Relaxed surfaces of B2SBa (P4/mmm)

Miller indices refer to the conventional cell with roughly a = 4.3 Å, c = 35.7 Å. A slab's termination, or an adsorbate's site, needn't be the most stable one. Unless it was free, the lattice is the bulk crystal's, which may come from another functional.

A (001) slab (18 B, 9 Ba and 9 S atoms), relaxed in r2SCAN+rVV10 with the first 20 atoms held:
36
Lattice="4.3342 0 0 0 4.3342 0 0 0 49.0815" pbc="T T F"
Ba 2.167 2.167 13.28
S 0 0 14.031
S 2.167 2.167 16.51
Ba 0 0 17.263
B 2.167 2.167 18.382
B 2.167 0.879 19.575
B 0.879 2.167 19.575
B 3.455 2.167 19.575
B 2.167 3.455 19.575
B 2.167 2.167 20.757
Ba 0 0 21.961
S 2.167 2.167 22.623
S 0 0 25.554
Ba 2.167 2.167 25.661
Ba 0 0 28.846
S 2.167 2.167 28.846
Ba 2.167 2.167 32.031
S 0 0 32.137
S 2.167 2.167 35.069
Ba 0 0 35.73
S 0 0 7.883
Ba 2.167 2.167 8.693
B 0 0 9.759
B 1.285 0 10.963
B 3.049 0 10.963
B 0 1.285 10.963
B 0 3.049 10.963
B 0 0 12.158
B 2.167 2.167 36.935
B 2.167 0.881 38.119
B 0.881 2.167 38.119
B 3.454 2.167 38.119
B 2.167 3.454 38.119
B 2.167 2.167 39.322
Ba 0 0 40.385
S 2.167 2.167 41.198

A (112) slab (72 B, 36 Ba and 36 S atoms), relaxed in r2SCAN+rVV10:
144
Lattice="6.1295 0 0 0 36.2822 0 0 0 27.595" pbc="T T F"
S 0 10.914 7.539
S 3.065 29.814 7.869
Ba 3.065 10.394 8.308
Ba 0 29.037 8.309
B 0 9.328 8.359
B 3.065 28.106 8.381
B 0.801 35.405 8.536
B 5.329 35.405 8.536
Ba 0 13.912 8.644
S 3.065 13.695 8.688
S 0 32.218 8.776
Ba 3.065 33.061 8.845
Ba 3.065 17.053 9.034
B 2.272 26.823 9.047
B 3.858 26.823 9.047
B 0.804 8.125 9.123
B 5.325 8.125 9.123
S 0 17.023 9.099
B 0 34.033 9.139
S 3.065 20.135 9.531
B 0 0.217 9.559
Ba 0 20.24 9.562
Ba 3.065 1.333 9.664
S 0 2.035 9.856
B 0.891 26.49 9.946
B 5.239 26.49 9.946
B 2.168 7.75 10.014
B 3.962 7.75 10.014
S 0 23.313 10.097
Ba 3.065 24.091 10.138
S 3.065 4.56 10.172
Ba 0 5.377 10.229
B 0.862 35.094 10.315
B 5.267 35.094 10.315
B 3.065 6.38 10.617
B 0 25.124 10.556
B 0 27.463 11.085
B 3.065 8.713 11.151
S 3.065 10.546 11.45
Ba 3.065 28.623 11.41
S 0 29.308 11.398
B 2.165 34.9 11.432
B 3.965 34.9 11.432
Ba 0 9.987 11.458
S 0 13.323 11.711
B 0.91 26.112 11.711
B 5.22 26.112 11.711
S 3.065 31.743 11.695
B 2.154 7.374 11.78
B 3.975 7.374 11.78
Ba 3.065 13.516 11.817
Ba 0 32.456 11.91
B 3.065 33.568 12.097
Ba 0 16.591 12.2
S 3.065 16.61 12.196
B 3.065 35.919 12.517
Ba 3.065 19.725 12.621
S 0 19.797 12.643
Ba 0 0.771 12.71
S 3.065 1.486 12.795
B 0.908 7.155 12.947
B 5.221 7.155 12.947
B 2.155 25.89 12.883
B 3.974 25.89 12.883
S 3.065 22.739 13.017
S 0 3.986 13.083
Ba 0 23.354 13.218
B 2.159 34.579 13.202
B 3.97 34.579 13.202
Ba 3.065 4.694 13.293
B 3.065 24.542 13.501
B 0 5.797 13.566
B 3.065 26.861 14.029
B 0 8.116 14.094
Ba 0 27.964 14.302
Ba 3.065 9.304 14.377
B 0.905 34.361 14.393
B 5.224 34.361 14.393
S 3.065 28.672 14.512
S 0 9.919 14.578
B 2.156 25.503 14.648
B 3.973 25.503 14.648
B 0.909 6.768 14.712
B 5.22 6.768 14.712
S 0 31.172 14.8
Ba 3.065 31.887 14.885
Ba 0 12.933 14.974
S 3.065 12.861 14.952
B 0 33.021 15.078
S 0 16.048 15.399
Ba 3.065 16.067 15.395
B 0 35.373 15.498
Ba 3.065 0.202 15.685
Ba 0 19.142 15.778
B 0.91 25.284 15.815
B 5.219 25.284 15.815
S 0 0.915 15.9
B 2.155 6.546 15.884
B 3.974 6.546 15.884
S 3.065 19.335 15.884
S 0 22.112 16.145
Ba 3.065 22.671 16.137
S 3.065 3.35 16.197
Ba 0 4.035 16.184
B 0.9 34.04 16.163
B 5.23 34.04 16.163
B 0 23.945 16.444
B 3.065 5.195 16.51
B 3.065 7.534 17.039
B 0 26.278 16.978
B 2.203 33.846 17.28
B 3.927 33.846 17.28
Ba 3.065 27.281 17.366
S 0 28.098 17.423
Ba 0 8.567 17.457
S 3.065 9.345 17.498
B 2.174 6.168 17.649
B 3.955 6.168 17.649
B 0.897 24.908 17.581
B 5.233 24.908 17.581
S 3.065 30.623 17.739
Ba 0 31.325 17.931
Ba 3.065 12.418 18.033
B 3.065 32.441 18.036
S 0 12.523 18.064
B 0.793 5.835 18.548
B 5.336 5.835 18.548
S 3.065 15.635 18.496
B 2.26 24.533 18.472
B 3.869 24.533 18.472
B 3.065 34.907 18.456
Ba 0 15.605 18.561
Ba 0 35.879 18.75
S 3.065 0.44 18.819
S 0 18.963 18.907
Ba 3.065 18.746 18.951
B 2.264 33.535 19.059
B 3.865 33.535 19.059
B 0 4.552 19.214
B 3.065 23.33 19.236
Ba 3.065 3.621 19.286
Ba 0 22.264 19.287
S 0 2.844 19.726
S 3.065 21.744 20.056

A (111) slab (72 B, 36 Ba and 36 S atoms), relaxed in r2SCAN+rVV10 with the first 56 atoms held:
144
Lattice="6.1295 0 0 3.0647 35.8918 0 0 0 27.8104" pbc="T T F"
B 6.129 9.494 11.688
Ba 3.065 10.694 11.791
S 6.129 11.353 11.847
B 5.22 35.552 11.758
B 7.039 35.552 11.758
S 3.065 14.274 12.097
Ba 6.129 14.38 12.106
B 5.219 26.868 12.263
B 7.04 26.868 12.263
Ba 3.065 17.553 12.378
S 6.129 17.553 12.378
B 0.911 8.239 12.494
B 5.219 8.239 12.494
Ba 6.129 20.727 12.65
S 3.065 20.833 12.659
S 6.129 23.754 12.91
Ba 3.065 24.413 12.966
B 3.975 35.446 12.999
B 8.284 35.446 12.999
B 6.129 25.612 13.069
B 6.129 27.979 13.272
Ba 3.065 29.094 13.367
S 6.129 29.844 13.432
S 3.065 32.314 13.643
B 2.154 8.132 13.733
B 3.975 8.132 13.733
Ba 6.129 33.062 13.708
B 3.065 34.18 13.803
B 6.129 0.665 14.007
Ba 3.065 1.783 14.103
B 5.219 26.713 14.077
B 7.04 26.713 14.077
S 6.129 2.531 14.167
S 3.065 5.001 14.379
Ba 6.129 5.751 14.443
B 3.065 6.866 14.539
B 3.065 9.233 14.741
Ba 6.129 10.432 14.844
B 3.975 35.291 14.812
B 8.284 35.291 14.812
S 3.065 11.091 14.901
S 6.129 14.012 15.151
Ba 3.065 14.118 15.16
B 3.975 26.607 15.316
B 8.283 26.607 15.316
S 3.065 17.292 15.432
Ba 6.129 17.292 15.432
B 2.154 7.977 15.548
B 3.975 7.977 15.548
Ba 3.065 20.465 15.704
S 6.129 20.571 15.713
S 3.065 23.492 15.963
Ba 6.129 24.151 16.02
B 3.065 25.351 16.123
B 5.22 35.184 16.052
B 7.039 35.184 16.052
S 6.129 3.002 7.707
S 3.065 5.777 7.951
Ba 3.065 2.161 8.055
B 6.129 1.292 8.266
Ba 6.129 6.32 8.387
S 3.065 11.432 8.395
B 5.359 27.126 8.484
B 6.9 27.126 8.484
B 3.065 7.453 8.675
Ba 6.129 10.972 8.793
B 3.065 9.659 8.851
B 0.797 0.069 9.025
B 5.332 0.069 9.025
S 6.129 14.429 8.959
Ba 3.065 14.561 8.979
S 3.065 17.726 9.232
Ba 6.129 17.76 9.187
B 3.96 27.077 9.266
B 8.299 27.077 9.266
B 2.083 8.503 9.502
B 4.046 8.503 9.502
Ba 3.065 20.916 9.529
S 6.129 20.97 9.495
Ba 6.129 24.477 9.843
S 3.065 23.963 9.889
B 5.239 35.725 9.967
B 7.02 35.725 9.967
B 3.065 25.811 10.087
B 3.065 28.22 10.268
Ba 6.129 29.477 10.308
S 3.065 30.065 10.407
Ba 3.065 33.398 10.546
S 6.129 32.592 10.577
B 0.89 8.395 10.698
B 5.24 8.395 10.698
B 6.129 34.439 10.747
B 3.065 0.939 10.989
S 3.065 2.822 11.063
B 3.985 26.943 11.072
B 8.274 26.943 11.072
Ba 6.129 2.128 11.16
S 6.129 5.279 11.265
Ba 3.065 6.054 11.389
B 6.129 7.129 11.513
B 3.065 27.716 16.298
Ba 6.129 28.791 16.421
S 3.065 29.566 16.545
B 0.92 7.902 16.738
B 5.209 7.902 16.738
S 6.129 32.023 16.747
Ba 3.065 32.717 16.65
B 6.129 33.906 16.821
B 3.065 0.406 17.064
B 3.955 26.45 17.112
B 8.304 26.45 17.112
S 3.065 2.253 17.233
Ba 6.129 1.447 17.264
S 6.129 4.78 17.404
Ba 3.065 5.368 17.503
B 6.129 6.625 17.542
B 6.129 9.034 17.724
B 5.239 35.012 17.844
B 7.02 35.012 17.844
S 6.129 10.882 17.922
Ba 3.065 10.368 17.967
S 3.065 13.875 18.315
Ba 6.129 13.929 18.281
B 5.148 26.342 18.308
B 7.111 26.342 18.308
B 0.895 7.768 18.545
B 5.234 7.768 18.545
Ba 3.065 17.085 18.623
S 6.129 17.119 18.579
Ba 6.129 20.284 18.832
B 3.862 34.776 18.785
B 8.397 34.776 18.785
S 3.065 20.416 18.852
Ba 3.065 23.873 19.017
B 6.129 25.186 18.959
B 6.129 27.393 19.135
B 2.294 7.719 19.327
B 3.836 7.719 19.327
S 6.129 23.413 19.415
Ba 3.065 28.525 19.423
B 3.065 33.553 19.544
Ba 6.129 32.685 19.756
S 6.129 29.068 19.86
S 3.065 31.844 20.103

A (113) slab (72 B, 36 Ba and 36 S atoms), relaxed in r2SCAN+rVV10:
144
Lattice="6.1295 0 0 3.0647 36.9238 0 0 0 27.5576" pbc="T T F"
S 3.065 23.916 7.579
S 6.129 1.424 8.065
Ba 6.129 24.518 8.191
Ba 6.129 13.772 8.323
B 0.771 7.26 8.409
B 5.359 7.26 8.409
S 3.065 13.891 8.411
Ba 3.065 0.623 8.519
B 3.065 36.622 8.537
B 3.065 25.356 8.668
S 3.065 29.234 8.988
B 3.865 35.321 9.135
B 8.394 35.321 9.135
S 3.065 3.828 9.218
B 2.168 7.033 9.168
B 3.961 7.033 9.168
S 6.129 16.714 9.223
Ba 3.065 16.827 9.198
B 3.065 27.439 9.228
Ba 6.129 4.461 9.318
Ba 6.129 28.681 9.417
B 3.065 5.619 9.731
B 4.033 26.187 9.723
B 8.226 26.187 9.723
S 6.129 31.723 9.989
B 5.235 34.906 10.016
B 7.024 34.906 10.016
Ba 6.129 19.692 10.117
Ba 3.065 32.549 10.069
S 3.065 19.927 10.176
B 3.065 7.947 10.369
B 6.129 33.507 10.549
Ba 6.129 9.226 10.623
S 6.129 22.706 10.713
S 3.065 9.733 10.846
B 2.146 6.556 10.916
B 3.984 6.556 10.916
Ba 3.065 23.263 10.948
B 5.242 25.851 10.858
B 7.017 25.851 10.858
S 6.129 12.61 11.203
B 6.129 35.81 11.208
Ba 3.065 12.769 11.301
B 6.129 24.449 11.395
Ba 6.129 0.01 11.611
S 3.065 0.707 11.626
B 5.22 34.426 11.756
B 7.039 34.426 11.756
S 6.129 3.081 12.142
B 0.911 6.263 12.073
B 5.218 6.263 12.073
B 6.129 26.726 12.069
Ba 6.129 15.811 12.239
S 3.065 15.857 12.239
Ba 3.065 3.808 12.338
Ba 3.065 27.801 12.26
S 6.129 28.546 12.473
B 6.129 4.884 12.63
B 5.205 25.333 12.577
B 7.054 25.333 12.577
S 3.065 30.955 12.82
B 3.973 34.127 12.914
B 8.286 34.127 12.914
Ba 3.065 18.888 13.144
S 6.129 18.941 13.103
Ba 6.129 31.675 13.129
B 6.129 7.177 13.245
B 3.065 32.73 13.43
Ba 3.065 8.334 13.605
B 2.161 25.018 13.74
B 3.968 25.018 13.74
B 0.903 5.8 13.817
B 5.226 5.8 13.817
S 6.129 8.965 13.77
S 3.065 21.854 13.788
Ba 6.129 22.485 13.953
B 3.065 35.013 14.128
B 3.065 23.641 14.313
Ba 6.129 11.931 14.413
Ba 6.129 36.068 14.428
S 3.065 11.878 14.454
B 3.973 33.615 14.644
B 8.286 33.615 14.644
S 3.065 36.787 14.738
B 3.065 25.934 14.928
B 2.14 5.485 14.98
B 3.989 5.485 14.98
S 3.065 2.272 15.084
Ba 6.129 27.011 15.219
Ba 6.129 3.018 15.298
Ba 3.065 15.008 15.318
S 6.129 14.962 15.319
S 3.065 27.737 15.416
B 3.065 4.092 15.489
B 2.153 24.556 15.485
B 3.976 24.556 15.485
B 5.22 33.317 15.801
B 7.039 33.317 15.801
S 6.129 30.111 15.932
Ba 3.065 30.808 15.947
B 3.065 6.37 16.162
Ba 6.129 18.049 16.256
B 6.129 31.932 16.35
S 3.065 18.209 16.354
Ba 6.129 7.556 16.609
B 5.21 24.263 16.642
B 7.048 24.263 16.642
B 2.177 4.968 16.7
B 3.953 4.968 16.7
S 6.129 21.085 16.711
S 3.065 8.113 16.845
Ba 3.065 21.593 16.934
B 6.129 34.235 17.009
B 6.129 22.871 17.189
S 6.129 10.892 17.382
Ba 3.065 11.127 17.44
B 5.235 32.836 17.541
B 7.024 32.836 17.541
Ba 3.065 35.194 17.489
S 6.129 36.02 17.568
B 0.968 4.631 17.835
B 5.162 4.631 17.835
B 6.129 25.2 17.827
Ba 3.065 2.137 18.141
Ba 3.065 26.358 18.24
B 6.129 3.379 18.33
S 3.065 14.105 18.335
S 6.129 26.99 18.34
Ba 6.129 13.992 18.359
B 5.233 23.786 18.39
B 7.026 23.786 18.39
B 3.865 32.422 18.422
B 8.394 32.422 18.422
S 6.129 1.585 18.57
B 6.129 5.463 18.889
Ba 6.129 30.196 19.038
B 3.065 31.12 19.021
S 6.129 16.928 19.147
B 2.294 23.559 19.149
B 3.835 23.559 19.149
Ba 3.065 17.047 19.234
Ba 3.065 6.3 19.367
S 3.065 29.395 19.493
S 6.129 6.903 19.978

A (110) slab (72 B, 36 Ba and 36 S atoms), relaxed in r2SCAN+rVV10 with the first 42 atoms held:
144
Lattice="6.1295 0 0 0 35.7608 0 0 0 27.1491" pbc="T T F"
B 2.155 0 11.875
B 3.975 0 11.875
B 0.911 8.609 11.875
B 5.219 8.609 11.875
B 0.911 27.151 11.875
B 5.219 27.151 11.875
B 0.91 0 13.12
B 5.22 0 13.12
B 2.154 8.609 13.119
B 3.975 8.609 13.119
B 2.154 27.151 13.119
B 3.975 27.151 13.119
B 0 1.193 14.029
Ba 3.065 2.315 14.029
S 0 3.065 14.029
S 3.065 5.545 14.029
Ba 0 6.297 14.029
B 3.065 7.417 14.029
B 3.065 9.792 14.029
Ba 0 10.996 14.029
S 3.065 11.657 14.029
S 0 14.589 14.029
Ba 3.065 14.695 14.029
Ba 0 17.88 14.029
S 3.065 17.88 14.029
Ba 3.065 21.065 14.029
S 0 21.172 14.029
S 3.065 24.103 14.029
Ba 0 24.765 14.029
B 3.065 25.969 14.029
B 3.065 28.344 14.029
Ba 0 29.464 14.029
S 3.065 30.216 14.029
S 0 32.695 14.029
Ba 3.065 33.446 14.029
B 0 34.568 14.029
B 0.91 0 14.939
B 5.22 0 14.939
B 2.154 8.609 14.94
B 3.975 8.609 14.94
B 2.154 27.151 14.94
B 3.975 27.151 14.94
S 3.065 11.422 7.48
S 3.065 24.339 7.48
S 0 2.868 7.575
S 3.065 5.75 7.571
Ba 0 17.88 7.637
S 3.065 30.01 7.571
S 0 32.892 7.575
S 0 14.535 7.715
Ba 3.065 14.633 7.707
S 3.065 17.88 7.668
Ba 3.065 21.127 7.707
S 0 21.225 7.715
Ba 0 10.998 7.937
Ba 0 24.762 7.937
Ba 3.065 2.285 7.971
Ba 0 6.346 7.968
Ba 0 29.415 7.968
Ba 3.065 33.476 7.971
B 0 1.127 8.145
B 3.065 9.701 8.115
B 3.065 26.059 8.115
B 0 34.634 8.145
B 3.065 7.493 8.151
B 3.065 28.268 8.151
B 0.984 0 8.862
B 5.146 0 8.862
B 2.076 8.612 8.867
B 4.053 8.612 8.867
B 2.076 27.149 8.867
B 4.053 27.149 8.867
B 2.179 0 10.077
B 3.951 0 10.077
B 0.884 8.613 10.076
B 5.246 8.613 10.076
B 0.884 27.148 10.076
B 5.246 27.148 10.076
S 3.065 14.582 10.787
S 0 17.88 10.777
Ba 3.065 17.88 10.817
S 3.065 21.179 10.787
S 3.065 3.071 10.918
S 0 5.54 10.914
Ba 3.065 10.936 10.93
S 0 11.659 10.929
Ba 0 14.706 10.855
Ba 0 21.055 10.855
S 0 24.102 10.929
Ba 3.065 24.824 10.93
S 0 30.221 10.914
S 3.065 32.69 10.918
B 3.065 1.195 10.997
Ba 0 2.271 10.969
Ba 3.065 6.345 10.967
B 0 7.415 10.997
B 0 9.795 11.001
B 0 25.965 11.001
B 0 28.346 10.997
Ba 3.065 29.416 10.967
Ba 0 33.489 10.969
B 3.065 34.565 10.997
B 2.147 0 16.135
B 3.983 0 16.135
B 0.92 8.637 16.132
B 5.209 8.637 16.132
B 0.92 27.124 16.132
B 5.209 27.124 16.132
B 3.065 1.207 17.035
B 0 7.444 17.043
B 0 9.85 17.013
B 0 25.911 17.013
B 0 28.316 17.043
B 3.065 34.554 17.035
Ba 0 2.44 17.102
S 3.065 3.058 17.058
S 0 5.593 17.077
Ba 3.065 6.222 17.11
S 0 11.702 17.051
S 0 17.88 17.147
S 0 24.059 17.051
Ba 3.065 29.538 17.11
S 0 30.168 17.077
S 3.065 32.703 17.058
Ba 0 33.321 17.102
Ba 3.065 11.222 17.15
S 3.065 14.647 17.167
Ba 0 14.737 17.151
Ba 3.065 17.88 17.23
Ba 0 21.024 17.151
S 3.065 21.114 17.167
Ba 3.065 24.539 17.15
B 2.166 0 17.948
B 3.963 0 17.948
B 0.895 8.665 17.944
B 5.234 8.665 17.944
B 0.895 27.096 17.944
B 5.234 27.096 17.944
B 0.772 0 18.743
B 5.358 0 18.743
B 2.294 8.694 18.731
B 3.836 8.694 18.731
B 2.294 27.067 18.731
B 3.836 27.067 18.731

A (101) slab (54 B, 27 Ba and 27 S atoms), relaxed in r2SCAN+rVV10 with the first 45 atoms held:
108
Lattice="4.3342 0 0 0 36.0224 0 0 0 29.7792" pbc="T T F"
Ba 0 10.394 12.203
B 0 35.346 12.157
S 2.167 29.736 12.364
S 0 13.961 12.635
B 2.167 7.92 12.788
Ba 2.167 32.942 12.753
Ba 0 17.229 13.031
Ba 2.167 1.516 13.31
B 2.167 26.538 13.274
S 0 20.497 13.427
S 2.167 4.722 13.698
B 2.167 6.581 13.923
Ba 0 24.064 13.859
B 0 35.134 13.905
B 0.879 7.765 14.067
B 3.455 7.765 14.067
B 2.167 8.938 14.209
S 2.167 10.79 14.434
Ba 0 28.728 14.425
Ba 2.167 13.806 14.799
S 0 31.936 14.814
B 2.167 26.327 15.019
B 0 33.795 15.039
S 2.167 16.968 15.182
B 1.287 34.979 15.182
B 3.048 34.979 15.182
B 0 0.141 15.326
B 2.167 7.61 15.346
S 0 2 15.551
Ba 2.167 20.13 15.566
Ba 0 5.209 15.94
S 2.167 23.146 15.931
B 2.167 24.998 16.156
B 0.879 26.172 16.298
B 3.455 26.172 16.298
B 2.167 27.356 16.441
Ba 0 9.873 16.505
B 0 34.825 16.46
S 2.167 29.214 16.667
S 0 13.44 16.938
B 2.167 7.398 17.091
Ba 2.167 32.421 17.055
Ba 0 16.708 17.334
Ba 2.167 0.994 17.612
B 2.167 26.017 17.576
Ba 0 10.488 7.981
S 0 15.002 8.21
B 2.167 8.452 8.625
Ba 0 17.921 8.566
S 0 21.375 9.034
Ba 2.167 2.065 9.237
S 2.167 5.206 9.378
B 2.167 7.051 9.593
Ba 0 24.411 9.595
B 0.874 8.261 9.812
B 3.46 8.261 9.812
B 0 35.704 9.793
B 2.167 9.475 10.003
S 2.167 11.329 10.071
Ba 2.167 14.432 10.224
Ba 0 29.238 10.273
S 0 32.451 10.534
S 2.167 17.619 10.687
B 2.167 26.869 10.712
B 0 34.287 10.716
B 1.302 35.519 10.931
B 3.032 35.519 10.931
B 0 0.718 11.146
B 2.167 8.112 11.054
Ba 2.167 20.72 11.075
S 0 2.564 11.302
Ba 0 5.741 11.558
S 2.167 23.695 11.611
B 2.167 25.545 11.845
B 0.879 26.702 11.994
B 3.455 26.702 11.994
B 2.167 27.871 12.154
S 2.167 4.153 17.944
S 0 19.894 17.91
B 2.167 6 18.1
Ba 0 23.483 18.234
B 0 34.628 18.197
B 0.866 7.22 18.319
B 3.469 7.22 18.319
B 2.167 8.437 18.534
S 2.167 10.272 18.736
Ba 0 28.215 18.745
Ba 2.167 13.317 19.037
S 0 31.395 19.081
B 0 33.243 19.218
B 2.167 25.803 19.322
B 1.3 34.463 19.429
B 3.035 34.463 19.429
B 2.167 7.024 19.462
S 2.167 16.392 19.497
B 0 35.685 19.642
S 0 1.504 19.834
Ba 2.167 19.46 19.908
Ba 0 4.656 20.013
S 2.167 22.554 20.234
B 2.167 24.374 20.378
B 0.84 25.665 20.498
B 3.494 25.665 20.498
B 0 34.272 20.582
B 2.167 26.972 20.68
S 2.167 28.781 20.916
Ba 2.167 31.982 21.145
B 2.167 25.565 21.48

A (100) slab (54 B, 27 Ba and 27 S atoms), relaxed in r2SCAN+rVV10 with the first 39 atoms held:
108
Lattice="4.3342 0 0 0 35.7608 0 0 0 29.21" pbc="T T F"
B 0 0 12.234
B 2.167 8.609 12.642
B 2.167 27.151 12.642
B 1.287 0 13.521
B 3.048 0 13.521
B 0 1.193 13.521
S 0 3.065 13.521
Ba 0 6.297 13.521
Ba 0 10.996 13.521
S 0 14.589 13.521
Ba 0 17.88 13.521
S 0 21.172 13.521
Ba 0 24.765 13.521
Ba 0 29.464 13.521
S 0 32.695 13.521
B 0 34.568 13.521
B 2.167 8.609 14.4
B 2.167 27.151 14.4
B 0 0 14.807
Ba 2.167 2.315 15.688
S 2.167 5.545 15.688
B 2.167 7.417 15.688
B 0.879 8.609 15.688
B 3.455 8.609 15.688
B 2.167 9.792 15.688
S 2.167 11.657 15.688
Ba 2.167 14.695 15.688
S 2.167 17.88 15.688
Ba 2.167 21.065 15.688
S 2.167 24.103 15.688
B 2.167 25.969 15.688
B 0.879 27.151 15.688
B 3.455 27.151 15.688
B 2.167 28.344 15.688
S 2.167 30.216 15.688
Ba 2.167 33.446 15.688
B 0 0 16.568
B 2.167 8.609 16.976
B 2.167 27.151 16.976
B 0 0 8.308
S 0 14.547 9.029
Ba 0 17.88 8.98
S 0 21.214 9.029
S 0 3.143 9.224
S 0 32.618 9.224
B 1.324 0 9.291
B 3.01 0 9.291
B 0 1.308 9.263
Ba 0 6.316 9.318
Ba 0 11.143 9.269
Ba 0 24.618 9.269
Ba 0 29.444 9.318
B 0 34.453 9.263
B 2.167 8.646 10.045
B 2.167 27.114 10.045
B 0 0 10.476
Ba 2.167 14.711 11.142
S 2.167 17.88 11.078
Ba 2.167 21.05 11.142
Ba 2.167 2.344 11.296
S 2.167 5.581 11.308
B 2.167 7.456 11.343
B 0.88 8.636 11.342
B 3.454 8.636 11.342
S 2.167 11.674 11.329
S 2.167 24.086 11.329
B 0.88 27.125 11.342
B 3.454 27.125 11.342
B 2.167 28.304 11.343
S 2.167 30.18 11.308
Ba 2.167 33.417 11.296
B 2.167 9.799 11.357
B 2.167 25.962 11.357
B 1.285 0 17.859
B 3.05 0 17.859
B 0 1.177 17.851
S 0 3.05 17.884
Ba 0 6.272 17.897
Ba 0 11.035 17.95
Ba 0 24.726 17.95
Ba 0 29.488 17.897
S 0 32.711 17.884
B 0 34.584 17.851
Ba 0 17.88 18.043
S 0 14.652 18.057
S 0 21.109 18.057
B 2.167 8.606 18.732
B 2.167 27.155 18.732
B 0 0 19.156
Ba 2.167 2.327 19.879
B 2.167 7.289 19.94
B 0.843 8.602 19.917
B 3.491 8.602 19.917
B 0.843 27.159 19.917
B 3.491 27.159 19.917
B 2.167 28.472 19.94
Ba 2.167 33.434 19.879
S 2.167 5.458 19.97
B 2.167 9.892 19.951
S 2.167 11.722 20.03
S 2.167 24.039 20.03
B 2.167 25.868 19.951
S 2.167 30.302 19.97
Ba 2.167 14.766 20.108
Ba 2.167 20.994 20.108
S 2.167 17.88 20.182
B 2.167 8.585 20.905
B 2.167 27.176 20.905

A (201) slab (90 B, 45 Ba and 45 S atoms), relaxed in r2SCAN+rVV10 with the first 81 atoms held:
180
Lattice="4.3342 0 0 0 71.6527 0 0 0 28.8784" pbc="T T F"
B 0.879 44.158 12.082
B 3.455 44.158 12.082
Ba 0 10.713 12.226
B 2.167 45.338 12.153
B 2.167 26.893 12.326
S 2.167 47.2 12.266
S 0 14.3 12.444
B 0 35.511 12.44
Ba 2.167 50.233 12.45
Ba 0 17.585 12.643
S 2.167 53.412 12.643
S 0 20.871 12.842
Ba 2.167 56.591 12.835
B 0 71.313 12.845
B 2.167 8.278 12.959
S 2.167 59.624 13.019
Ba 0 24.458 13.059
B 2.167 61.486 13.132
B 0.879 62.666 13.203
B 3.455 62.666 13.203
Ba 0 29.147 13.343
B 2.167 63.856 13.276
B 2.167 44.08 13.367
S 2.167 65.725 13.389
S 0 32.373 13.539
Ba 2.167 68.949 13.584
B 0 34.242 13.652
B 1.287 35.433 13.724
B 3.048 35.433 13.724
B 0 36.624 13.796
Ba 2.167 1.917 13.864
S 0 38.493 13.91
S 2.167 5.141 14.06
B 2.167 26.786 14.081
Ba 0 41.719 14.105
B 2.167 7.01 14.173
B 0.879 8.2 14.245
B 3.455 8.2 14.245
B 2.167 9.381 14.317
S 2.167 11.243 14.429
Ba 0 46.409 14.389
B 2.167 62.588 14.489
Ba 2.167 14.275 14.613
S 0 49.995 14.607
B 0 71.206 14.603
S 2.167 17.454 14.806
Ba 0 53.281 14.806
Ba 2.167 20.634 14.998
B 0 35.355 15.009
S 0 56.566 15.005
B 2.167 43.974 15.123
S 2.167 23.666 15.182
Ba 0 60.153 15.222
B 2.167 25.528 15.295
B 0.879 26.708 15.367
B 3.455 26.708 15.367
B 2.167 27.899 15.439
B 2.167 8.123 15.531
Ba 0 64.843 15.506
S 2.167 29.767 15.552
Ba 2.167 32.991 15.747
S 0 68.069 15.702
B 0 69.937 15.815
B 1.287 71.128 15.887
B 3.048 71.128 15.887
B 0 0.667 15.96
Ba 2.167 37.613 16.027
S 0 2.535 16.073
S 2.167 40.837 16.223
B 2.167 62.482 16.244
Ba 0 5.761 16.268
B 2.167 42.705 16.336
B 0.879 43.896 16.408
B 3.455 43.896 16.408
B 2.167 45.076 16.48
Ba 0 10.451 16.552
S 2.167 46.938 16.593
B 2.167 26.63 16.652
S 0 14.038 16.77
B 0 35.249 16.766
Ba 2.167 49.97 16.776
Ba 0 10.552 8.008
S 0 15.055 7.963
Ba 0 17.993 8.139
S 0 21.47 8.403
B 0 35.761 8.517
B 2.167 8.555 8.772
Ba 0 24.524 8.786
Ba 0 29.325 9.147
S 0 32.576 9.245
B 0 34.392 9.385
B 1.328 35.702 9.5
B 3.007 35.702 9.5
B 0 37.009 9.555
S 0 38.835 9.621
S 2.167 5.359 9.723
B 2.167 27.042 9.744
Ba 2.167 2.207 9.754
B 2.167 7.217 9.825
Ba 0 41.98 9.924
B 0.874 8.437 9.969
B 3.46 8.437 9.969
S 2.167 11.514 10.043
Ba 2.167 14.619 10.013
B 2.167 9.66 10.085
Ba 0 46.945 10.183
S 2.167 17.826 10.271
S 0 50.128 10.295
B 0 71.542 10.44
Ba 2.167 20.939 10.481
Ba 0 53.577 10.485
B 0 35.629 10.682
S 0 56.662 10.7
S 2.167 23.939 10.847
B 2.167 44.251 10.804
B 2.167 25.801 10.966
B 0.88 26.963 11.038
B 3.454 26.963 11.038
Ba 0 60.407 11.038
B 2.167 28.141 11.118
B 2.167 8.364 11.22
S 2.167 30.015 11.184
Ba 0 65.199 11.339
Ba 2.167 33.221 11.385
S 0 68.323 11.409
B 0 70.185 11.469
B 1.299 71.408 11.61
B 3.035 71.408 11.61
Ba 2.167 37.893 11.68
B 0 0.983 11.753
S 0 2.835 11.824
Ba 0 6.032 11.863
S 2.167 41.118 11.868
B 2.167 62.741 11.911
B 2.167 42.982 12.018
S 2.167 53.141 16.953
Ba 0 17.309 17.106
Ba 2.167 56.244 17.082
S 2.167 59.288 17.249
B 0 71.05 17.171
B 2.167 8 17.28
S 0 20.53 17.378
B 2.167 61.115 17.355
B 0.843 62.406 17.415
B 3.491 62.406 17.415
Ba 0 24.147 17.462
B 2.167 63.713 17.518
B 2.167 43.807 17.599
S 2.167 65.54 17.62
Ba 0 28.895 17.689
Ba 2.167 68.678 17.745
S 0 32.081 17.834
B 0 33.931 17.866
Ba 2.167 1.74 18.038
B 1.301 35.164 18.003
B 3.034 35.164 18.003
B 0 36.399 18.141
S 0 38.247 18.213
S 2.167 4.794 18.336
Ba 0 41.455 18.259
B 2.167 6.622 18.404
B 2.167 26.523 18.408
B 2.167 62.354 18.404
B 0.841 7.93 18.461
B 3.493 7.93 18.461
B 2.167 9.221 18.566
S 2.167 11.037 18.713
Ba 2.167 14.056 18.878
S 2.167 17.14 19.248
B 0 35.045 19.162
B 2.167 7.863 19.446
Ba 2.167 20.262 19.403
S 2.167 23.338 19.517
B 2.167 25.164 19.549
B 0.841 26.457 19.59
B 3.494 26.457 19.59
B 2.167 27.772 19.693
S 2.167 29.592 19.819
Ba 2.167 32.786 19.859
B 2.167 26.417 20.577
